Relaxed point defects in CaGe2O5 (Pbam)

Each is one defect in a periodic cell, named by the atoms that it adds and removes. Nearby atoms may have rearranged, and its site needn't be the most stable one. Unless it was free, the lattice is the bulk crystal's, which may come from another functional.

One O vacancy (Ca16Ge32O79, charge +2), relaxed in r2SCAN:
127
Lattice="0 0 11.4447 -7.3145 -8.2941 5.7224 7.3145 -8.2941 5.7224" pbc="T T T"
O 0.786 -1.714 1.494
O 2.512 -3.564 2.85
Ge 0.796 -2.948 2.856
O 0 -4.147 4.051
O -4.394 -5.875 4.227
O 2.844 -5.879 4.237
O 0.775 -1.726 4.234
Ge 3.624 -4.156 4.299
Ge -3.625 -4.139 4.299
Ge 0.014 -0.032 4.339
O -6.126 -7.828 5.725
O 1.155 -7.824 5.733
Ca -2.674 -6.923 5.721
Ca 4.629 -6.899 5.692
Ca 0.961 -5.52 5.731
O -2.472 -4.616 5.708
O 2.471 -3.679 5.707
Ca -0.962 -2.775 5.733
Ge -7.257 -8.293 7.137
Ge -0.006 -8.293 7.146
Ge -3.609 -4.152 7.119
Ge 3.608 -4.143 7.118
O 0.781 -10.01 7.205
O -0.79 -6.58 7.214
O 2.843 -5.857 7.2
O -4.46 -5.837 7.206
O 0.79 -1.714 7.214
O -3.684 -8.283 7.385
O 3.69 -8.25 7.395
O 0 -4.148 7.4
O 2.526 -11.837 8.586
Ge 0.8 -11.225 8.577
Ge -2.883 -9.494 8.571
Ge 4.466 -9.484 8.587
O -1.15 -8.903 8.59
O 6.17 -8.759 8.575
O -6.202 -7.65 8.604
O 1.134 -7.705 8.595
Ge -4.456 -7.058 8.586
Ge 2.846 -7.074 8.585
Ge -0.782 -5.364 8.595
O -2.515 -4.761 8.589
O 2.513 -3.533 8.588
Ge 0.781 -2.93 8.595
O 0 -12.441 9.774
O -3.668 -8.276 9.772
O 3.649 -8.292 9.781
O -0.001 -4.147 9.792
O -2.92 -10.715 9.949
O 4.469 -10.71 9.962
O 0.766 -10.022 9.972
Ge -0.006 -8.3 10.037
O -0.771 -6.581 9.981
O 2.856 -5.87 9.972
O -4.453 -5.837 9.963
Ge 3.619 -4.15 10.045
Ge -3.62 -4.144 10.046
O 0.77 -1.714 9.982
Ca 1.079 -13.852 11.327
Ca -1.078 -11.03 11.328
O -2.516 -12.895 11.444
O 2.515 -11.988 11.443
Ca -4.64 -9.666 11.444
Ca 2.685 -9.69 11.415
O -1.189 -8.76 11.448
Ca -2.682 -6.907 11.439
O 6.16 -8.765 11.456
O 1.144 -7.89 11.489
O -6.147 -7.831 11.451
Ca 4.603 -6.943 11.495
Ca 0.972 -5.543 11.451
O -2.485 -4.6 11.46
O 2.485 -3.695 11.459
Ca -0.973 -2.751 11.453
O -0.641 -14.658 12.871
O -2.854 -10.753 12.93
O 4.47 -10.732 12.923
O 0.642 -10.224 12.871
Ge -7.309 -8.295 12.869
Ge -0.057 -8.296 12.858
O -0.786 -6.58 12.939
O -4.433 -5.867 12.92
O 2.871 -5.89 12.929
Ge 3.653 -4.159 12.857
O -3.63 -8.306 13.107
O 3.625 -8.338 13.117
O 0.001 -4.148 13.102
O -2.56 -13.077 14.295
O 2.558 -11.809 14.296
Ge -2.859 -9.531 14.309
Ge 4.468 -9.515 14.308
O -1.112 -8.938 14.326
O 6.18 -8.884 14.318
O 1.144 -7.83 14.297
O -6.164 -7.686 14.313
Ge -4.431 -7.097 14.294
Ge 2.848 -7.105 14.308
Ge -0.796 -5.346 14.301
O -2.511 -4.731 14.296
Ge -0.96 -13.843 14.393
Ge 0.959 -11.04 14.393
O -0.002 -12.44 14.968
O -3.647 -8.314 15.495
O 3.665 -8.298 15.503
O -2.862 -10.752 15.685
O 4.455 -10.718 15.695
O -0.774 -6.569 15.678
O -0.795 -14.863 15.805
O 0.797 -10.02 15.805
Ge -7.308 -8.289 15.76
Ge -0.013 -8.264 15.783
Ca 1.022 -13.829 17.193
O -2.5 -12.915 17.155
O 2.5 -11.969 17.156
Ca -1.021 -11.055 17.193
Ca -4.633 -9.683 17.161
Ca 2.712 -9.646 17.22
O -1.168 -8.758 17.173
O 6.172 -8.698 17.212
O -0.782 -14.873 18.649
Ge 3.662 -12.432 18.581
O -2.88 -10.724 18.643
O 4.445 -10.7 18.653
O 0 -12.442 18.825
Ge -0.8 -13.658 20.022
O -2.526 -13.047 20.032
O -0.765 -14.861 21.417

One Ca vacancy (Ca15Ge32O80, charge -2), loosely relaxed in r2SCAN:
127
Lattice="0 0 11.4447 -7.3145 -8.2941 5.7224 7.3145 -8.2941 5.7224" pbc="T T T"
O 0.78 -1.692 1.481
Ge 0.794 -2.91 2.848
O 2.52 -3.531 2.855
O 0.005 -4.134 4.045
O -4.3 -5.906 4.218
O 2.856 -5.86 4.235
O 0.809 -1.71 4.243
Ge -0.001 0 4.303
O -6.151 -7.802 5.719
O 1.153 -7.827 5.719
Ca -2.728 -6.913 5.718
Ca 4.652 -6.911 5.72
Ca 0.972 -5.515 5.718
O -2.483 -4.597 5.719
O 2.494 -3.684 5.72
Ca -1.006 -2.772 5.72
Ge -0.009 -8.293 7.131
O 0.77 -10.017 7.196
O -0.786 -6.569 7.203
O -4.297 -5.907 7.22
O 2.857 -5.861 7.202
O 0.809 -1.711 7.196
O -3.687 -8.348 7.393
O 3.637 -8.303 7.389
O 0.006 -4.136 7.394
O 2.516 -11.861 8.569
Ge 0.788 -11.256 8.568
Ge -2.866 -9.523 8.582
Ge 4.465 -9.505 8.581
O -1.141 -8.898 8.58
O 6.195 -8.932 8.588
O -6.181 -7.652 8.585
O 1.136 -7.693 8.578
Ge -4.441 -7.077 8.575
Ge 2.862 -7.079 8.581
Ge -0.797 -5.351 8.588
O -2.491 -4.694 8.598
O 2.52 -3.531 8.583
Ge 0.794 -2.911 8.59
O -0.053 -12.419 9.716
O -3.643 -8.289 9.779
O 3.675 -8.274 9.777
O 0.013 -4.142 9.784
O 0.816 -10.012 9.945
Ge -3.652 -12.441 10.028
O -2.871 -10.726 9.967
O 4.424 -10.718 9.954
Ge 0.007 -8.316 10.032
O -0.778 -6.583 9.964
O -4.413 -5.87 9.977
O 2.849 -5.861 9.962
Ge -3.641 -4.144 10.028
Ge 3.655 -4.148 10.03
O 0.779 -1.693 9.958
Ge 3.615 -12.46 10.052
O -2.511 -12.908 11.442
O 2.505 -11.953 11.441
Ca -0.863 -11.186 11.442
Ca -4.624 -9.67 11.442
Ca 2.691 -9.684 11.441
O -1.146 -8.795 11.441
O 6.158 -8.769 11.442
O -6.15 -7.844 11.442
O 1.164 -7.836 11.441
Ca -2.663 -6.916 11.442
Ca 4.655 -6.916 11.441
Ca 0.975 -5.527 11.44
O -2.475 -4.601 11.441
O 2.494 -3.679 11.442
Ca -0.971 -2.73 11.443
Ge 0.013 -16.499 12.827
Ge 3.616 -12.46 12.83
Ge 0.006 -8.318 12.85
Ge -3.652 -12.441 12.856
O -2.869 -10.727 12.917
O 4.425 -10.718 12.93
O 0.816 -10.013 12.939
Ge 7.312 -8.295 12.858
O -0.777 -6.583 12.919
O -4.412 -5.871 12.906
O 2.849 -5.862 12.92
Ge -3.64 -4.146 12.855
Ge 3.654 -4.149 12.854
O -0.942 -14.918 13.003
O -3.643 -8.29 13.106
O 3.675 -8.275 13.106
O 0.014 -4.143 13.099
O -0.051 -12.421 13.165
Ge -0.791 -13.663 14.301
O -2.536 -13.05 14.319
O 2.515 -11.86 14.312
Ge 0.785 -11.258 14.316
Ge -2.865 -9.523 14.303
Ge 4.464 -9.505 14.303
O -1.141 -8.898 14.303
O 6.195 -8.933 14.295
O -6.181 -7.653 14.299
O 1.136 -7.694 14.304
Ge -4.442 -7.077 14.308
Ge 2.863 -7.08 14.301
Ge -0.797 -5.35 14.294
O -2.49 -4.695 14.285
O 0.015 -12.467 15.547
O -3.686 -8.348 15.49
O 3.636 -8.303 15.495
O -0.782 -14.874 15.708
O -2.852 -10.74 15.687
O 4.436 -10.706 15.699
O 0.77 -10.018 15.688
O -0.785 -6.569 15.679
Ge -0.008 -8.293 15.752
Ca 1.003 -13.834 17.164
O -2.509 -12.915 17.164
O 2.513 -11.979 17.164
Ca -0.978 -11.078 17.166
Ca -4.677 -9.658 17.164
Ca 2.671 -9.676 17.164
O -1.168 -8.751 17.164
O 6.152 -8.736 17.164
O -0.782 -14.874 18.619
O -2.851 -10.741 18.643
O 4.437 -10.708 18.631
O 0.016 -12.468 18.785
Ge -0.792 -13.665 20.028
O -2.537 -13.051 20.01
O -0.942 -14.918 21.326
Ge 0.013 -16.5 21.5

One Ca vacancy (Ca15Ge32O80, charge -1, atomic moments summing to 0.9 μB), loosely relaxed in r2SCAN:
127
Lattice="0 0 11.4447 -7.3145 -8.2941 5.7224 7.3145 -8.2941 5.7224" pbc="T T T"
O 0.785 -1.689 1.476
Ge 0.796 -2.913 2.85
O 2.519 -3.529 2.854
O 0.005 -4.134 4.044
O -4.299 -5.906 4.221
O 2.855 -5.86 4.235
O 0.802 -1.708 4.239
Ge -0.001 0 4.307
O -6.152 -7.797 5.72
O 1.155 -7.83 5.719
Ca -2.709 -6.921 5.719
Ca 4.622 -6.914 5.719
Ca 0.973 -5.517 5.718
O -2.484 -4.595 5.719
O 2.494 -3.683 5.72
Ca -0.996 -2.773 5.721
Ge -0.006 -8.294 7.132
Ge -0.002 -0.001 7.133
O 0.775 -10.019 7.197
O -0.784 -6.569 7.202
O -4.301 -5.906 7.214
O 2.856 -5.861 7.203
O 0.803 -1.708 7.201
O -3.683 -8.342 7.395
O 3.638 -8.298 7.388
O 0.006 -4.135 7.394
O 2.519 -11.865 8.573
Ge 0.795 -11.25 8.569
Ge -2.862 -9.527 8.584
Ge 4.455 -9.502 8.579
O -1.14 -8.898 8.581
O 6.187 -8.916 8.584
O 1.135 -7.699 8.581
O -6.185 -7.648 8.584
Ge -4.441 -7.082 8.58
Ge 2.856 -7.077 8.582
Ge -0.792 -5.353 8.586
O -2.492 -4.7 8.594
O 2.52 -3.529 8.584
Ge 0.797 -2.914 8.59
O -0.039 -12.433 9.723
O -3.647 -8.295 9.777
O 3.668 -8.279 9.776
O 0.01 -4.137 9.783
O 0.81 -10.02 9.95
Ge 3.632 -12.459 10.043
Ge -3.656 -12.44 10.027
O -2.866 -10.731 9.968
O 4.421 -10.718 9.957
Ge 0.002 -8.316 10.033
O -0.777 -6.58 9.963
O -4.414 -5.87 9.972
O 2.849 -5.862 9.964
Ge -3.64 -4.145 10.03
Ge 3.653 -4.149 10.029
O 0.784 -1.689 9.963
O -2.514 -12.913 11.442
O 2.515 -11.959 11.44
Ca -0.878 -11.179 11.443
Ca -4.623 -9.672 11.441
Ca 2.679 -9.671 11.442
O -1.149 -8.793 11.441
O 6.156 -8.764 11.442
O -6.153 -7.837 11.443
O 1.162 -7.838 11.441
Ca -2.661 -6.918 11.441
Ca 4.64 -6.917 11.442
Ca 0.973 -5.527 11.441
O -2.476 -4.601 11.441
O 2.494 -3.681 11.442
Ca -0.974 -2.737 11.442
Ge 0.016 -16.519 12.842
Ge 3.631 -12.462 12.841
Ge 0.002 -8.316 12.849
Ge -3.656 -12.441 12.856
O -2.864 -10.731 12.916
O 4.421 -10.719 12.928
O 0.809 -10.02 12.933
O -0.776 -6.58 12.919
O -4.412 -5.871 12.91
O 2.849 -5.862 12.918
Ge -3.64 -4.146 12.852
Ge 3.653 -4.149 12.854
O -0.935 -14.915 13.003
O -3.647 -8.296 13.105
O 3.668 -8.279 13.108
O 0.009 -4.136 13.1
O -0.039 -12.435 13.16
Ge -0.793 -13.644 14.313
O -2.535 -13.051 14.318
O 2.518 -11.864 14.309
Ge 0.792 -11.252 14.314
Ge -2.861 -9.527 14.3
Ge 4.455 -9.502 14.305
O -1.14 -8.897 14.301
O 6.187 -8.916 14.299
O 1.135 -7.699 14.301
O -6.186 -7.647 14.301
Ge -4.441 -7.084 14.301
Ge 2.856 -7.077 14.301
Ge -0.791 -5.354 14.296
O -2.492 -4.701 14.29
O 0.015 -12.461 15.545
O -3.683 -8.342 15.487
O 3.638 -8.298 15.495
O -0.79 -14.873 15.699
O -2.854 -10.739 15.686
O 4.435 -10.707 15.696
O 0.775 -10.019 15.686
O -0.783 -6.57 15.68
Ge -0.005 -8.294 15.751
Ca 1.015 -13.829 17.163
O -2.51 -12.915 17.164
O 2.512 -11.979 17.164
Ca -0.982 -11.071 17.165
Ca -4.653 -9.668 17.164
Ca 2.667 -9.676 17.163
O -1.164 -8.753 17.164
O 6.167 -8.729 17.165
O -0.79 -14.873 18.629
O -2.853 -10.74 18.643
O 4.437 -10.708 18.634
O 0.016 -12.461 18.786
Ge -0.795 -13.645 20.016
O -2.535 -13.052 20.011
O -0.934 -14.914 21.326
Ge 0.015 -16.519 21.488

One Ge vacancy (Ca16Ge31O80, charge -4), loosely relaxed in r2SCAN:
127
Lattice="0 0 11.4447 -7.3145 -8.2941 5.7224 7.3145 -8.2941 5.7224" pbc="T T T"
O 0.924 -1.88 1.452
Ge 0.824 -2.904 2.842
O 2.548 -3.612 2.89
O -0.003 -4.124 4.07
Ge 0 0 4.126
O -4.439 -5.863 4.248
O 2.878 -5.888 4.249
O 0.9 -1.698 4.23
Ge 3.67 -4.173 4.31
O -5.982 -7.779 5.396
O 1.16 -7.831 5.731
Ca -2.728 -6.921 5.738
Ca 0.996 -5.512 5.714
O -2.509 -4.606 5.734
O 2.508 -3.698 5.726
Ca -0.999 -2.73 5.673
Ca 4.785 -6.986 5.783
Ge 0.001 -8.295 7.141
O 0.79 -1.747 7.143
Ge 0.001 0 7.056
O 0.792 -10.007 7.208
O -0.79 -6.582 7.208
O -4.38 -5.874 7.236
O 2.861 -5.865 7.213
O -3.636 -8.288 7.423
O 3.638 -8.301 7.423
O -0.014 -4.152 7.365
O 2.489 -11.88 8.587
Ge 0.792 -11.234 8.587
Ge -2.869 -9.511 8.596
Ge 4.471 -9.502 8.634
O -1.127 -8.913 8.591
O 1.129 -7.677 8.591
Ge -4.47 -7.088 8.633
Ge 2.871 -7.077 8.595
Ge -0.79 -5.355 8.586
O -2.487 -4.711 8.587
O 2.518 -3.536 8.564
Ge 0.79 -2.926 8.552
O 6.177 -9.154 8.679
O -6.177 -7.434 8.68
O -0.017 -12.42 9.763
O -3.62 -8.306 9.815
O 3.621 -8.284 9.814
O 0.018 -4.167 9.763
O 0.803 -1.75 9.904
O -2.854 -10.736 9.966
O 4.317 -10.733 10.017
O 0.806 -10.001 9.969
Ge 0.002 -8.295 10.041
O -0.803 -6.589 9.968
O -4.316 -5.857 10.017
O 2.855 -5.854 9.966
Ge 3.605 -12.454 10.064
Ge -3.603 -4.137 10.065
Ge 0.001 -0.001 10.082
O -2.495 -12.902 11.434
Ca -0.961 -11.092 11.447
Ca -4.659 -9.672 11.434
O 6.163 -8.759 11.391
O -6.162 -7.831 11.39
Ca 4.66 -6.918 11.434
Ca 0.963 -5.497 11.444
O 2.497 -3.687 11.435
O 2.452 -12.006 11.486
Ca 2.682 -9.677 11.473
O -1.148 -8.78 11.451
O 1.15 -7.81 11.452
Ca -2.68 -6.913 11.471
O -2.45 -4.584 11.486
Ca 0.9 -13.993 11.59
Ca -0.897 -2.597 11.593
O -0.922 -14.71 12.895
Ge -3.641 -12.452 12.858
Ge 3.645 -12.442 12.873
O -2.858 -10.721 12.914
O 4.409 -10.716 12.934
Ge 0 -8.295 12.867
O -4.406 -5.875 12.932
O 2.861 -5.87 12.913
Ge -3.643 -4.148 12.872
Ge 3.643 -4.139 12.859
O 0.843 -9.97 12.957
O -0.842 -6.621 12.956
O -0.015 -12.348 13.135
O -3.671 -8.315 13.104
O 3.673 -8.276 13.104
O 0.019 -4.245 13.136
O 6.192 -8.904 14.195
O -6.191 -7.686 14.196
Ge -0.823 -13.687 14.286
O -2.547 -12.978 14.336
O 2.518 -11.869 14.338
Ge 0.804 -11.233 14.326
Ge -2.867 -9.509 14.302
Ge 4.494 -9.491 14.326
O -1.122 -8.93 14.316
O 1.123 -7.66 14.316
Ge -4.492 -7.099 14.325
Ge 2.868 -7.081 14.301
Ge -0.802 -5.358 14.326
O -2.516 -4.721 14.338
O 0.003 -12.466 15.515
O -3.599 -8.27 15.481
O 3.6 -8.321 15.481
O -0.9 -14.893 15.674
O -2.876 -10.702 15.696
O 4.44 -10.727 15.693
O 0.79 -10.014 15.711
O -0.788 -6.577 15.71
Ge -3.668 -12.416 15.756
Ge 0.001 -8.295 15.765
O 5.982 -8.812 16.839
Ca 1 -13.86 17.116
O -2.506 -12.892 17.172
O 2.51 -11.984 17.179
Ca -0.994 -11.078 17.161
Ca 2.73 -9.669 17.184
Ca -4.783 -9.603 17.229
O -1.158 -8.759 17.176
O -0.789 -14.843 18.588
O -2.858 -10.726 18.66
O 4.383 -10.717 18.681
O 0.017 -12.438 18.81
Ge -0.787 -13.663 19.996
O -2.515 -13.054 20.008
O -0.799 -14.84 21.349

One Ge vacancy (Ca16Ge31O80, charge -3, atomic moments summing to 0.8 μB), loosely relaxed in r2SCAN:
127
Lattice="0 0 11.4447 -7.3145 -8.2941 5.7224 7.3145 -8.2941 5.7224" pbc="T T T"
O 0.942 -1.883 1.438
Ge 0.829 -2.899 2.838
O 2.546 -3.623 2.891
O 0.002 -4.121 4.068
Ge 0.002 -0.001 4.115
O 0.912 -1.695 4.222
O -4.486 -5.885 4.255
O 2.889 -5.892 4.263
Ge 3.667 -4.163 4.314
O -6.091 -7.823 5.47
O 1.16 -7.832 5.735
Ca -2.706 -6.924 5.744
Ca 0.997 -5.512 5.717
O -2.521 -4.616 5.728
O 2.506 -3.691 5.731
Ca -1.003 -2.734 5.661
Ca 4.758 -6.941 5.789
Ge 0.002 -0.002 7.025
Ge 0.001 -8.295 7.146
O 0.788 -1.74 7.146
O 0.789 -10.011 7.211
O -0.787 -6.579 7.211
O -4.398 -5.873 7.232
O 2.872 -5.865 7.213
O -3.648 -8.285 7.416
O 3.652 -8.305 7.417
O -0.013 -4.15 7.362
Ge 0.791 -2.933 8.544
O 2.486 -11.885 8.585
Ge 0.786 -11.237 8.588
Ge -2.871 -9.505 8.593
Ge 4.478 -9.508 8.637
O -1.13 -8.906 8.591
O 1.133 -7.684 8.59
Ge -4.475 -7.083 8.637
Ge 2.873 -7.085 8.592
Ge -0.785 -5.35 8.587
O -2.487 -4.708 8.585
O 2.516 -3.536 8.569
O 6.183 -9.166 8.681
O -6.178 -7.431 8.681
O -0.019 -12.431 9.769
O -3.609 -8.291 9.809
O 3.615 -8.297 9.809
O 0.016 -4.154 9.769
O 0.799 -1.732 9.891
O -2.861 -10.728 9.964
O 4.311 -10.748 10.011
O 0.795 -10.008 9.969
Ge 0.002 -8.293 10.042
O -0.791 -6.58 9.968
O 2.861 -5.861 9.964
O -4.312 -5.842 10.011
Ge -0.005 -0.007 9.957
Ge 3.59 -12.464 10.064
Ge -3.591 -4.127 10.065
O -2.496 -12.889 11.437
Ca -0.971 -11.073 11.449
Ca -4.65 -9.661 11.431
O 6.162 -8.762 11.384
O -6.159 -7.828 11.386
Ca 4.652 -6.929 11.432
Ca 0.97 -5.512 11.449
O 2.498 -3.702 11.438
O 2.441 -12.015 11.488
Ca 2.668 -9.685 11.462
O -1.15 -8.767 11.454
O 1.154 -7.819 11.453
Ca -2.665 -6.904 11.462
O -2.442 -4.576 11.488
Ca 0.869 -13.936 11.59
Ca -0.873 -2.649 11.589
O -0.93 -14.703 12.886
Ge -3.644 -12.442 12.863
Ge 3.642 -12.449 12.872
O -2.868 -10.707 12.925
O 4.418 -10.725 12.924
Ge 0.002 -8.293 12.871
O -4.418 -5.866 12.923
O 2.869 -5.883 12.924
Ge 3.646 -4.15 12.864
Ge -3.643 -4.141 12.871
O 0.823 -9.976 12.958
O -0.816 -6.609 12.957
O -0.009 -12.352 13.13
O -3.649 -8.292 13.109
O 3.652 -8.297 13.108
O 0.007 -4.229 13.13
O 6.185 -8.9 14.194
O -6.183 -7.696 14.202
Ge -0.828 -13.686 14.286
O -2.545 -12.966 14.338
O 2.533 -11.839 14.343
Ge 0.801 -11.237 14.328
Ge -2.875 -9.503 14.317
Ge 4.477 -9.503 14.303
O -1.135 -8.91 14.326
O 1.136 -7.678 14.328
Ge -4.477 -7.087 14.301
Ge 2.876 -7.087 14.316
Ge -0.8 -5.351 14.328
O -2.535 -4.756 14.343
O -0.001 -12.467 15.514
O -3.657 -8.278 15.502
O 3.655 -8.313 15.5
O -0.907 -14.896 15.668
O -2.891 -10.696 15.71
O 4.483 -10.708 15.701
O 0.784 -10.017 15.711
O -0.783 -6.572 15.711
Ge -3.666 -12.427 15.759
Ge 0.001 -8.294 15.769
O 6.088 -8.775 16.905
Ca 1.003 -13.857 17.105
O -2.504 -12.899 17.175
O 2.52 -11.974 17.173
Ca -0.995 -11.078 17.165
Ca -4.746 -9.658 17.234
Ca 2.711 -9.666 17.189
O -1.159 -8.758 17.179
O -0.782 -14.852 18.592
O -2.868 -10.727 18.659
O 4.397 -10.719 18.678
O 0.016 -12.44 18.808
Ge -0.787 -13.657 19.99
O -2.514 -13.058 20.015
O -0.787 -14.858 21.336

One interstitial O atom (Ca16Ge32O81, charge -2), loosely relaxed in r2SCAN:
129
Lattice="0 0 11.4447 -7.3145 -8.2941 5.7224 7.3145 -8.2941 5.7224" pbc="T T T"
Ge -0.002 -0.025 1.43
O 0.765 -1.74 1.508
O 2.459 -3.575 2.875
Ge 0.678 -3.023 2.865
O -0.096 -4.212 4.053
O 0.714 -1.761 4.246
O 2.857 -5.882 4.268
O -4.445 -5.809 4.282
Ge 3.619 -4.155 4.322
Ca -2.688 -6.912 5.684
Ca 4.647 -6.919 5.744
Ca 0.935 -5.534 5.701
O 2.468 -3.695 5.733
Ca -1.005 -2.778 5.725
O 1.145 -7.854 5.768
O -6.147 -7.831 5.758
O -2.525 -4.588 5.76
Ge 3.638 -4.141 7.147
O 0.746 -10.004 7.231
Ge -0.031 -8.291 7.158
O -0.833 -6.583 7.234
O -4.465 -5.862 7.238
O 2.825 -5.838 7.215
O 0.743 -1.741 7.207
O -3.668 -8.279 7.418
O 3.632 -8.236 7.405
O -0.018 -4.165 7.414
O 2.453 -11.752 8.637
Ge 0.734 -11.211 8.612
Ge -2.886 -9.497 8.61
Ge 4.4 -9.477 8.605
O -1.162 -8.893 8.618
O 6.14 -8.9 8.594
O -6.191 -7.709 8.614
O 1.109 -7.678 8.605
Ge -4.469 -7.074 8.625
Ge 2.83 -7.045 8.599
Ge -0.821 -5.367 8.616
O -2.547 -4.764 8.628
O 2.504 -3.53 8.598
Ge 0.775 -2.932 8.601
O -0.034 -12.443 9.81
O -3.661 -8.282 9.813
O 3.634 -8.235 9.794
O -0.031 -4.137 9.799
O -2.908 -10.728 9.979
O 0.73 -10.013 9.997
O -0.807 -6.574 10.006
O -4.484 -5.864 10.004
O 2.841 -5.834 9.982
O 0.785 -1.727 9.988
Ge 3.618 -12.379 10.073
O 4.343 -10.605 10.061
Ge -0.011 -8.283 10.07
Ge 7.28 -8.321 10.055
Ge 3.647 -4.135 10.05
Ca -4.7 -9.702 11.411
O 1.207 -7.874 11.423
O -6.173 -7.839 11.442
Ca 0.99 -13.824 11.452
O -2.526 -12.911 11.451
O 2.467 -11.957 11.505
Ca -1.005 -11.064 11.475
Ca 2.676 -9.657 11.472
O 6.149 -8.751 11.492
O -1.147 -8.745 11.502
Ca 4.63 -6.92 11.474
Ca 0.995 -5.504 11.466
O -2.556 -4.608 11.506
O 2.487 -3.678 11.47
Ca -1.031 -2.764 11.476
Ca -2.663 -6.931 11.621
O -0.787 -14.884 12.94
Ge 3.641 -12.441 12.898
O -2.837 -10.767 12.947
O 0.794 -10.061 12.935
Ge -7.278 -8.281 12.903
Ge 0.073 -8.323 12.889
O -0.337 -6.551 12.922
O 2.877 -5.885 12.948
Ge 3.63 -4.149 12.885
O 4.442 -10.731 12.968
O -4.651 -5.753 12.968
O -0.019 -12.461 13.131
O -3.894 -8.473 13.106
O 3.675 -8.297 13.142
O -0.162 -4.138 13.104
O -2.478 -6.667 13.921
Ge -0.817 -13.677 14.322
O -2.546 -13.086 14.321
O 2.499 -11.845 14.342
Ge 0.772 -11.248 14.337
Ge -2.906 -9.494 14.305
Ge 4.468 -9.51 14.34
O -1.125 -8.961 14.314
O 6.184 -8.896 14.335
O -6.157 -7.665 14.337
Ge 2.86 -7.097 14.338
Ge -4.249 -7 14.294
Ge -1.053 -5.512 14.279
O 1.222 -7.872 14.385
O -2.536 -4.336 14.363
O -0.038 -12.465 15.519
O -3.706 -8.347 15.545
O 3.698 -8.287 15.536
O -0.817 -14.89 15.703
O -2.873 -10.74 15.693
O 4.426 -10.732 15.714
O 0.738 -10.067 15.744
Ge 3.624 -12.449 15.804
Ge -7.273 -8.28 15.758
Ge -0.015 -8.327 15.788
O -0.681 -6.601 15.763
Ca 0.938 -13.816 17.191
O -2.518 -12.907 17.194
O 2.447 -11.946 17.174
Ca -1.012 -11.067 17.184
Ca -4.654 -9.674 17.196
Ca 2.65 -9.651 17.185
O -1.193 -8.773 17.204
O 6.169 -8.75 17.17
Ge 3.578 -12.401 18.628
O 4.317 -10.626 18.622
O -0.798 -14.864 18.671
O -2.902 -10.722 18.679
O -0.063 -12.42 18.862
Ge -0.811 -13.659 20.056
O -2.544 -13.046 20.053
O -0.796 -14.866 21.438

One interstitial O atom (Ca16Ge32O81, charge -1, atomic moments summing to 0.9 μB), loosely relaxed in r2SCAN:
129
Lattice="0 0 11.4447 -7.3145 -8.2941 5.7224 7.3145 -8.2941 5.7224" pbc="T T T"
Ge -0.007 -0.019 1.43
O 0.776 -1.729 1.506
O 2.477 -3.566 2.878
Ge 0.725 -2.978 2.874
O -0.059 -4.181 4.065
O 2.855 -5.877 4.268
O -4.491 -5.823 4.285
Ge 3.627 -4.153 4.328
O 0.74 -1.745 4.256
Ca -2.69 -6.916 5.693
Ca 4.641 -6.919 5.744
Ca 0.962 -5.531 5.731
O -2.535 -4.602 5.745
O 2.475 -3.688 5.74
Ca -1.007 -2.78 5.734
O 1.152 -7.856 5.766
O -6.157 -7.832 5.754
O 0.746 -10.009 7.228
Ge -0.028 -8.292 7.158
O -0.823 -6.58 7.229
O -4.464 -5.867 7.234
O 2.836 -5.848 7.221
Ge 3.638 -4.144 7.152
O 0.759 -1.735 7.216
O -3.671 -8.287 7.415
O 3.64 -8.256 7.407
O -0.019 -4.159 7.414
O 2.457 -11.776 8.629
Ge 0.733 -11.216 8.611
Ge -2.883 -9.498 8.61
Ge 4.411 -9.493 8.601
O -1.159 -8.894 8.614
O 6.15 -8.915 8.596
O -6.194 -7.704 8.614
O 1.114 -7.683 8.604
Ge -4.467 -7.08 8.62
Ge 2.837 -7.061 8.601
Ge -0.819 -5.366 8.613
O -2.546 -4.761 8.621
O 2.506 -3.533 8.605
Ge 0.775 -2.935 8.606
O -0.038 -12.444 9.808
O -3.659 -8.282 9.814
O 3.635 -8.267 9.793
O -0.03 -4.143 9.803
O -2.904 -10.725 9.983
O 4.375 -10.666 10.023
O 0.737 -10.015 9.994
O -0.804 -6.574 10.001
O -4.478 -5.866 9.999
O 2.853 -5.85 9.984
O 0.777 -1.729 9.992
Ge 3.592 -12.402 10.077
Ge -0.013 -8.287 10.064
Ge 7.284 -8.315 10.057
Ge 3.65 -4.142 10.053
Ca -4.68 -9.685 11.437
O 1.203 -7.871 11.427
Ca 0.962 -13.825 11.466
O -2.521 -12.908 11.46
O 2.456 -11.963 11.502
Ca -1.006 -11.061 11.472
Ca 2.676 -9.67 11.466
O 6.142 -8.761 11.483
O -1.151 -8.741 11.494
O -6.176 -7.838 11.45
Ca 4.626 -6.924 11.471
Ca 1 -5.514 11.458
O -2.565 -4.61 11.503
O 2.492 -3.681 11.469
Ca -1.029 -2.772 11.476
Ca -2.664 -6.918 11.578
O -0.797 -14.886 12.944
Ge 3.637 -12.447 12.891
O -2.855 -10.749 12.949
O 0.767 -10.052 12.941
Ge -7.299 -8.292 12.891
Ge 0.066 -8.316 12.877
O -0.428 -6.546 12.907
O 2.871 -5.881 12.95
Ge 3.639 -4.151 12.883
O 4.435 -10.735 12.96
O -4.644 -5.775 12.96
O -0.027 -12.46 13.133
O -3.798 -8.394 13.108
O 3.666 -8.303 13.138
O -0.11 -4.129 13.123
O -2.531 -6.529 14.023
Ge -0.822 -13.677 14.324
O -2.544 -13.071 14.323
O 2.495 -11.845 14.335
Ge 0.767 -11.254 14.332
Ge -2.903 -9.507 14.318
Ge 4.459 -9.513 14.335
O -1.166 -8.855 14.311
O 6.18 -8.906 14.331
O -6.169 -7.683 14.333
Ge 2.865 -7.094 14.337
Ge -4.367 -7.025 14.313
Ge -0.895 -5.444 14.31
O -2.546 -4.467 14.341
O 1.206 -7.836 14.365
O -0.034 -12.467 15.519
O -3.722 -8.34 15.532
O 3.688 -8.291 15.533
O -0.822 -14.893 15.703
O -2.863 -10.737 15.7
O 4.42 -10.734 15.711
O 0.721 -10.055 15.724
Ge 3.62 -12.449 15.79
Ge -7.292 -8.292 15.767
Ge -0.004 -8.315 15.785
O -0.652 -6.574 15.76
Ca 0.926 -13.824 17.185
O -2.512 -12.909 17.193
O 2.434 -11.951 17.163
Ca -1.006 -11.064 17.189
Ca -4.657 -9.675 17.197
Ca 2.652 -9.657 17.185
O -1.186 -8.759 17.192
O 6.157 -8.758 17.179
Ge 3.552 -12.406 18.604
O 4.339 -10.665 18.636
O -0.802 -14.874 18.673
O -2.896 -10.724 18.678
O -0.057 -12.429 18.861
Ge -0.813 -13.662 20.056
O -2.544 -13.05 20.056
O -0.796 -14.875 21.435
